Relaxed surfaces of Be2Sn2As3P (C2)

Miller indices refer to the conventional cell with roughly a = 12.6 Å, b = 5.6 Å, c = 5.6 Å, beta = 116.2°. A slab's termination, or an adsorbate's site, needn't be the most stable one. Unless it was free, the lattice is the bulk crystal's, which may come from another functional.

A (11-1) slab (9 As, 6 Be, 3 P and 6 Sn atoms), relaxed in r2SCAN+rVV10 with the first 8 atoms held:
24
Lattice="6.8061 0 0 -2.3069 6.4183 0 0 0 24.4999" pbc="T T F"
As 5.215 2.554 11.059
Sn 2.815 1.572 11.237
Be 5.039 4.796 11.335
As 0.413 5.406 11.493
P 3.832 5.426 13.044
Sn 6.221 1.533 13.227
Be 1.745 4.806 13.225
As 1.811 2.541 13.441
As 0.699 5.706 7.044
As 5.086 2.047 7.244
Sn -1.487 4.504 7.714
Be 3.058 1.392 7.851
P 1.564 2.218 9.12
Be -0.554 1.647 9.219
Sn 1.664 4.748 9.28
As 4.028 5.805 9.533
As 0.638 5.814 14.986
Sn 5.075 4.771 15.165
Be 2.765 1.632 15.327
As 4.966 2.186 15.428
Be -0.228 1.394 16.712
Sn 1.929 4.493 16.787
P 1.703 2.101 17.194
As 4.148 5.674 17.444

A (100) slab (18 As, 12 Be, 6 P and 12 Sn atoms), relaxed in r2SCAN+rVV10:
48
Lattice="5.5434 0 0 0 11.0831 0 0 0 31.0029" pbc="T T F"
As 3.538 5.916 7.111
As 2.03 7.935 7.102
Sn 0.681 1.98 8.462
Sn 0.036 6.901 8.461
Be 3.008 4.613 8.84
Be 2.52 9.278 8.827
As 3.958 2.745 9.752
P 1.629 11.027 9.787
P 1.527 5.521 10.013
As 4.018 8.295 10.037
Be 2.778 1.289 11.153
Be 2.734 6.864 11.293
Sn 5.524 4.126 11.38
Sn 0.083 9.78 11.353
As 4.147 0.33 12.706
As 1.414 2.387 12.677
As 4.116 5.819 12.743
As 1.416 8.017 12.727
Be 5.518 1.405 14.142
Sn 2.788 4.078 14.122
Be 5.527 6.954 14.136
Sn 2.832 9.664 14.134
P 4.44 2.736 15.501
As 1.09 5.503 15.497
P 4.458 8.277 15.501
As 1.09 11.052 15.506
Sn 2.788 1.394 16.881
Be 5.518 4.066 16.861
Sn 2.832 6.89 16.869
Be 5.527 9.601 16.867
As 1.414 3.084 18.325
As 4.147 5.142 18.296
As 1.416 8.538 18.276
As 4.116 10.736 18.26
Sn 5.524 1.346 19.622
Sn 0.083 6.775 19.65
Be 2.734 9.691 19.71
Be 2.778 4.183 19.85
As 4.018 8.26 20.966
P 1.527 11.034 20.989
P 1.629 5.527 21.216
As 3.958 2.727 21.251
Be 3.008 0.859 22.163
Be 2.52 7.277 22.176
Sn 0.681 3.492 22.54
Sn 0.036 9.653 22.542
As 2.03 8.619 23.901
As 3.538 10.639 23.891

A (11-1) slab (9 As, 6 Be, 3 P and 6 Sn atoms), relaxed in r2SCAN+rVV10 with the first 8 atoms held:
24
Lattice="6.8061 0 0 -2.3069 6.4183 0 0 0 24.4865" pbc="T T F"
P 1.575 2.221 11.059
Be -0.512 1.601 11.24
Sn 1.656 4.746 11.243
As 4.053 5.755 11.456
As 5.215 2.554 12.994
Sn 2.815 1.572 13.171
Be 5.039 4.796 13.27
As 0.413 5.406 13.427
P 3.897 5.419 7.114
As 2.008 2.454 7.227
Sn -0.249 1.415 7.681
Be 2.018 4.614 7.764
As 0.66 5.784 9.061
Sn 5.079 4.784 9.246
Be 2.717 1.618 9.282
As 4.909 2.213 9.499
P 3.778 5.44 14.981
Sn 6.23 1.536 15.186
Be 1.686 4.83 15.242
As 1.816 2.559 15.369
Be 3.125 1.363 16.673
Sn -1.404 4.637 16.712
As 0.835 5.66 17.247
As 5.059 2.175 17.442

A (111) slab (12 As, 8 Be, 4 P and 8 Sn atoms), relaxed in r2SCAN+rVV10 with the first 16 atoms held:
32
Lattice="6.8061 0 0 -0.0157 7.8382 0 0 0 24.9266" pbc="T T F"
Sn 2.908 2.896 10.349
Sn 6.314 0.905 10.386
Be 6.331 4.923 10.401
Be 2.819 6.812 10.413
As 4.151 5.08 11.011
P 0.732 6.631 11.033
As 3.914 0.726 11.368
As 0.511 3.108 11.358
Be 4.09 1 13.61
Be 0.577 2.89 13.622
Sn 4.056 4.821 13.596
Sn 0.65 6.811 13.558
As 1.91 1.157 14.22
P 5.297 2.708 14.242
As 1.656 4.642 14.577
As 5.06 7.024 14.567
Sn 1.546 4.844 6.825
Sn 4.918 6.753 6.851
Be 1.703 1 7.757
As 6.285 1.067 7.781
P 2.87 2.776 7.838
Be 4.999 2.869 7.776
As 6.052 4.733 8.204
As 2.619 6.909 8.195
Sn 2.46 0.99 16.793
Sn 5.847 2.789 16.753
P 3.961 6.698 16.797
Be 2.792 4.848 16.941
As 0.567 5.002 16.881
Be 6.07 6.877 16.937
As 0.166 0.753 17.984
As 3.587 3.064 17.974

A (20-1) slab (18 As, 12 Be, 6 P and 12 Sn atoms), relaxed in r2SCAN+rVV10:
48
Lattice="5.5434 0 0 0 12.4635 0 0 0 29.1477" pbc="T T F"
As 3.959 11.402 7.028
As 1.344 2.484 7.913
As 3.754 9.014 7.895
Be 5.368 10.581 8.402
Sn 0.234 6.911 8.521
Be 2.774 3.911 8.593
Sn 2.741 0.418 8.902
P 4.031 5.122 9.628
P 1.135 11.193 9.857
Sn 0.035 3.109 10.16
Sn 2.739 9.3 10.292
As 4.128 1.12 11.044
As 1.265 7.299 10.999
Be 2.78 5.631 11.394
Be 5.523 11.871 11.528
As 1.676 3.762 12.082
As 4.442 9.973 12.136
Be 2.798 1.909 12.743
Be 0.032 8.107 12.768
As 1.379 0.173 13.097
As 4.116 6.401 13.062
Sn 5.487 4.374 13.944
Sn 2.703 10.569 13.966
P 3.865 2.533 14.555
P 1.093 8.724 14.593
Sn 5.475 0.688 15.181
Sn 2.716 6.883 15.204
As 1.345 4.856 16.086
As 4.15 11.084 16.051
Be 2.804 3.149 16.38
Be 0.026 9.348 16.405
As 1.671 1.284 17.012
As 4.448 7.495 17.065
Be 2.751 11.849 17.62
Be 0.008 5.626 17.753
As 4.036 3.958 18.149
As 1.356 10.137 18.104
Sn 5.51 1.957 18.856
Sn 2.807 8.148 18.987
P 3.906 0.064 19.291
P 1.26 6.135 19.52
Sn 5.513 10.839 20.246
Sn 3.006 4.346 20.627
Be 0.002 7.346 20.554
Be 2.596 0.676 20.745
As 4.116 8.773 21.235
As 0.983 2.242 21.253
As 1.188 12.319 22.12

A (31-1) slab (12 As, 8 Be, 4 P and 8 Sn atoms), relaxed in r2SCAN+rVV10 with the first 16 atoms held:
32
Lattice="6.8203 0 0 -0.0127 7.8382 0 0 0 24.9356" pbc="T T F"
As 0.393 5.097 10.342
P 3.823 2.728 10.362
As 0.653 0.744 10.695
As 4.044 7.045 10.686
Be 2.822 1.021 11.288
Sn 6.172 2.913 11.293
Sn 2.793 4.842 11.307
Be 6.198 6.83 11.391
As 2.658 1.183 13.545
P 6.075 6.653 13.565
As 6.31 3.131 13.889
As 2.905 4.668 13.897
Sn 5.059 0.928 14.509
Be 5.075 4.946 14.49
Sn 1.604 6.838 14.495
Be 1.643 2.916 14.593
As 5.813 1.078 6.849
P 2.375 6.656 7.022
Be 4.993 2.82 7.888
As 6.178 4.746 8
Be 1.572 4.976 7.99
Sn 1.236 0.799 8.124
As 2.814 3.014 8.139
Sn 4.608 6.934 8.114
P 1.393 2.808 16.696
As 4.77 4.962 16.692
As 5.032 0.856 17.122
Be 0.428 0.998 17.129
Be 3.81 6.857 17.143
As 1.595 6.958 17.1
Sn 0.268 4.761 18.024
Sn 3.598 2.966 18.071

A (101) slab (18 As, 12 Be, 6 P and 12 Sn atoms), relaxed in r2SCAN+rVV10:
48
Lattice="5.5434 0 0 0 15.694 0 0 0 24.5575" pbc="T T F"
As 4.154 15.411 7.005
As 4.417 3.958 7.178
As 4.291 8.122 7.237
P 3.881 11.759 7.209
Sn 2.999 1.893 7.734
Be 3.015 13.594 7.741
Sn 2.987 6.055 7.76
Be 3.043 9.902 7.778
As 1.27 9.53 9.073
Be 5.422 7.747 9.242
Sn 5.363 11.694 9.171
Be 5.464 3.982 9.29
P 1.002 5.869 9.314
Sn 5.384 15.606 9.339
As 1.54 13.652 9.364
As 1.212 2.136 9.564
As 4.033 3.68 11.048
Be 2.694 1.851 11.317
Sn 2.616 5.856 11.303
As 4.332 7.818 11.272
Sn 2.615 9.801 11.303
Be 2.689 13.739 11.335
P 3.765 15.648 11.302
As 4.08 11.942 11.462
As 1.309 13.46 13.096
Be 5.465 7.857 13.24
Be 5.461 11.663 13.223
As 1.56 1.89 13.285
Sn 5.388 3.852 13.255
P 0.994 9.753 13.256
Sn 5.387 15.601 13.255
As 1.261 6.028 13.509
As 3.984 7.572 14.993
P 3.774 3.839 15.243
Sn 2.612 9.795 15.219
As 4.312 11.75 15.194
Be 2.651 1.961 15.316
Be 2.692 5.726 15.268
Sn 2.591 13.708 15.386
As 4.042 0.178 15.484
Sn 0.216 3.653 16.797
Sn 0.227 7.815 16.823
Be 0.243 11.808 16.816
Be 0.271 15.5 16.78
As 1.519 1.586 17.32
P 1.11 13.643 17.348
As 1.645 5.75 17.38
As 1.382 9.99 17.553

A (210) slab (18 As, 12 Be, 6 P and 12 Sn atoms), relaxed in r2SCAN+rVV10 with the first 16 atoms held:
48
Lattice="5.5415 0 0 0.035 15.7212 0 0 0 24.5038" pbc="T T F"
P 2.806 11.053 11.07
Sn 1.385 4.983 11.231
Sn 1.438 8.928 11.246
Be 1.349 1.04 11.315
As 3.104 6.933 11.264
Be 1.474 12.775 11.259
As 2.508 14.791 11.261
As 2.788 2.797 11.468
P 0.017 1.238 13.035
Be 4.228 2.96 13.224
As 5.261 4.976 13.226
Sn 4.173 10.889 13.197
As 0.35 12.839 13.229
Sn 4.226 14.834 13.211
Be 4.137 6.946 13.28
As 0.035 8.703 13.434
As 2.639 2.99 7.092
As 3.21 10.83 7.142
P 2.886 14.986 7.072
As 3.009 6.565 7.25
Be 1.789 1.045 7.702
Sn 1.804 8.708 7.702
Sn 1.763 12.866 7.703
Be 1.667 4.86 7.81
P 5.546 5.158 9.114
Sn 4.109 3.059 9.178
Be 4.202 6.861 9.227
As 5.265 8.881 9.25
As 0.296 1.102 9.308
Be 4.119 10.844 9.316
Sn 4.18 14.871 9.264
As 5.503 12.62 9.517
P 2.74 7.142 14.989
As 3.074 2.96 15.175
Sn 1.434 4.961 15.193
Be 1.449 8.872 15.228
As 2.507 10.873 15.239
Sn 1.311 1.03 15.263
Be 1.372 12.851 15.298
As 2.816 14.593 15.401
Sn 4.495 6.953 16.749
Sn 4.614 11.107 16.742
Be 4.574 14.86 16.731
Be 4.538 2.942 16.793
P 0.256 13.159 17.171
As 5.454 1.047 17.403
As 0.421 8.965 17.356
As 0.125 4.786 17.493

A (30-1) slab (18 As, 12 Be, 6 P and 12 Sn atoms), relaxed in r2SCAN+rVV10:
48
Lattice="5.5434 0 0 0 15.7433 0 0 0 24.5205" pbc="T T F"
As 4.118 12.054 7.013
As 4.346 15.692 7.108
As 3.914 3.645 7.214
P 3.843 7.817 7.245
Be 5.207 1.9 7.743
Sn 5.19 5.736 7.721
Sn 5.179 9.83 7.776
Be 5.294 13.83 7.816
As 1.426 2.213 9.053
Sn 2.823 0.008 9.159
Be 2.845 7.872 9.237
Be 2.877 3.943 9.29
As 1.711 5.904 9.294
Sn 2.796 11.901 9.301
P 1.177 13.824 9.37
As 1.484 9.648 9.555
As 4.204 8.104 11.063
Sn 0.018 1.978 11.243
P 3.927 3.936 11.238
Sn 0 5.879 11.301
As 4.49 11.835 11.298
Be 0.081 13.818 11.267
Be 0.073 9.867 11.387
As 4.158 15.544 11.425
Be 2.845 3.965 13.134
As 1.387 14.03 13.095
As 1.718 1.996 13.223
Sn 2.772 7.952 13.219
Be 2.852 0.014 13.254
P 1.155 9.895 13.282
Sn 2.79 11.853 13.277
As 1.433 5.727 13.457
As 4.255 4.183 14.965
P 3.949 0.007 15.151
Sn 0.024 1.93 15.22
As 4.483 7.928 15.226
Be 0.106 9.889 15.23
Be 0.074 5.959 15.284
Sn 0.052 13.823 15.361
As 4.198 11.619 15.468
Be 2.522 0.001 16.704
Sn 2.407 4.001 16.744
Sn 2.418 8.095 16.799
Be 2.435 11.932 16.777
P 1.071 6.014 17.276
As 1.142 10.187 17.306
As 1.574 13.882 17.413
As 1.347 1.777 17.507
